Relaxed surfaces of YPd4Ga3 (R3)

Miller indices refer to the conventional cell with roughly a = 7.0 Å, c = 9.1 Å. A slab's termination, or an adsorbate's site, needn't be the most stable one. Unless it was free, the lattice is the bulk crystal's, which may come from another functional.

A (10-11) slab (9 Ga, 12 Pd and 3 Y atoms), relaxed in r2SCAN with the first 8 atoms held:
24
Lattice="5.0865 0 0 -0.2972 5.0778 0 0 0 28.9477" pbc="T T F"
Pd 3.942 1.079 12.72
Ga 1.346 1.995 12.745
Ga 3.715 3.666 13.633
Pd 1.35 4.623 13.729
Pd 0.253 2.218 15.042
Ga 2.876 1.244 15.253
Pd 2.59 3.597 16.203
Y 0.012 4.786 16.228
Ga 1.772 1.225 8.009
Pd 4.369 0.332 8.267
Ga 3.994 2.934 8.322
Pd 1.54 3.82 8.415
Pd 0.475 1.953 10.213
Ga 3.074 0.955 10.371
Y 0.272 4.502 11.007
Pd 2.846 3.388 11.156
Pd 3.521 1.295 17.791
Ga 1.014 2.28 17.856
Ga 3.422 3.922 18.678
Pd 0.855 4.882 18.841
Pd -0.127 2.325 20.111
Ga 2.576 1.278 20.455
Pd 2.323 3.701 20.944
Y -0.284 4.895 21.43

A (10-11) slab (9 Ga, 12 Pd and 3 Y atoms), relaxed in r2SCAN with the first 8 atoms held:
24
Lattice="5.0865 0 0 -0.2972 5.0778 0 0 0 29.1978" pbc="T T F"
Pd 0.253 2.218 12.72
Ga 2.876 1.244 12.931
Pd 2.59 3.597 13.882
Y 0.012 4.786 13.906
Pd 3.645 1.359 15.469
Ga 1.049 2.275 15.494
Ga 3.418 3.947 16.382
Pd 1.053 4.903 16.478
Ga 3.028 1.06 8.014
Pd 0.416 1.961 8.007
Y 0.271 4.527 8.652
Pd 2.844 3.409 8.924
Pd 3.982 1.034 10.487
Ga 1.368 1.989 10.468
Ga 3.761 3.679 11.302
Pd 1.321 4.612 11.337
Pd -0.035 2.411 17.769
Ga 2.676 1.367 18.073
Pd 2.349 3.768 18.739
Y -0.187 4.982 19.138
Pd 3.578 2.208 20.593
Ga 0.958 2.619 20.97
Ga 2.592 4.878 21.181
Pd 0.416 0.19 21.717

A (11-23) slab (15 Ga, 20 Pd and 5 Y atoms), relaxed in r2SCAN with the first 10 atoms held:
40
Lattice="5.0865 0 0 -0.2972 11.1009 0 0 0 25.4075" pbc="T T F"
Ga 1.049 10.203 10.8
Pd 2.59 5.532 12.288
Ga 3.715 0.183 12.353
Pd 3.645 2.816 12.679
Ga 2.579 8.39 12.688
Pd 1.35 0.991 12.876
Y 0.012 6.578 12.853
Pd -0.044 9.353 12.945
Ga 1.049 3.62 13.119
Pd 2.293 10.049 14.608
Ga 4.062 2.38 7.808
Y 0.097 8.571 7.948
Pd 2.638 7.71 8.108
Pd 1.555 3.023 8.209
Pd 3.989 4.877 8.216
Ga 1.425 5.516 8.249
Ga 2.586 10.353 8.184
Pd 0.356 0.224 8.495
Pd 2.895 1.047 9.968
Ga 3.686 6.763 10.177
Ga 2.875 3.874 10.344
Pd 3.697 9.373 10.385
Y 0.333 2.084 10.56
Pd 0.351 4.85 10.606
Pd 1.221 7.68 10.554
Ga 3.315 4.82 14.768
Pd 3.327 7.403 14.936
Ga 2.529 1.879 14.989
Y 5.072 0.038 15.15
Pd 4.941 2.883 15.346
Pd 0.877 5.566 15.349
Ga 0.776 8.186 15.403
Pd 2.256 3.596 16.856
Pd 3.508 0.926 17.258
Ga 3.286 9.381 17.253
Ga 2.245 6.509 17.374
Pd 4.729 7.309 17.418
Pd 0.828 10.081 17.375
Ga 0.991 1.535 17.627
Y 4.748 4.495 17.741

A (11-20) slab (9 Ga, 12 Pd and 3 Y atoms), relaxed in r2SCAN with the first 8 atoms held:
24
Lattice="5.0865 0 0 0.5944 7.3767 0 0 0 25.2669" pbc="T T F"
Ga 1.371 7.295 11.14
Pd 3.142 0.679 11.728
Ga 1.913 2.96 11.789
Pd 4.536 3.523 12.612
Pd 2.2 5.322 12.716
Pd 0.847 1.1 13.515
Y 4.777 6.203 13.515
Ga 3.443 1.782 14.127
Ga 1.796 3.705 8.111
Pd 4.125 4.763 8.153
Ga 2.185 6.453 8.333
Pd 4.906 7.162 9.187
Pd 1.783 1.399 9.254
Y 4.348 2.526 9.752
Pd 1.017 4.797 10.288
Ga 3.672 5.478 10.649
Ga 0.901 3.527 14.654
Pd 3.331 4.204 15.136
Ga 2.264 6.773 15.304
Pd 4.357 0.167 16.023
Pd 1.83 1.76 16.166
Pd 1.063 4.953 16.698
Y 4.359 2.666 17.222
Ga 3.738 5.702 17.242

A (3-1-21) slab (15 Ga, 20 Pd and 5 Y atoms), relaxed in r2SCAN with the first 8 atoms held:
40
Lattice="5.0865 0 0 -0.8915 11.6024 0 0 0 24.8597" pbc="T T F"
Pd 1.647 2.578 12.131
Pd 0.253 5.555 12.143
Y 0.012 8.383 12.088
Ga 0.752 11.386 12.394
Ga 4.013 1.675 12.463
Pd 2.59 7.303 12.585
Ga 2.876 4.772 12.759
Pd 3.348 10.552 12.772
Y 0.45 6.134 7.436
Pd 2.082 0.05 7.806
Pd 0.409 3.449 7.943
Ga 3.545 10.728 8.023
Ga 3.02 2.464 8.124
Ga 1.238 9.1 8.114
Pd 2.973 4.947 8.217
Pd 3.827 8.145 8.558
Y 0.618 1.436 9.769
Pd 1.444 7.085 9.858
Pd -0.05 10.255 10.077
Ga 1.327 4.428 10.166
Ga 3.867 6.187 10.192
Pd 3.209 0.332 10.411
Pd 3.901 3.482 10.598
Ga 2.545 9.377 10.625
Pd 0.545 0.894 14.424
Pd 0.854 9.769 14.408
Y 0.417 3.817 14.476
Pd 2.963 2.619 14.575
Ga 1.052 6.93 14.673
Ga 3.444 8.839 14.654
Pd 3.703 6.11 14.803
Ga 3.221 0.206 15.322
Pd -0.191 8.024 16.594
Pd 4.47 2.214 16.791
Ga 3.336 4.547 16.759
Pd 0.79 5.203 16.821
Pd 2.343 9.604 16.763
Y -0.265 10.973 16.895
Ga 1.817 2.41 17.017
Ga 2.446 7.15 17.128
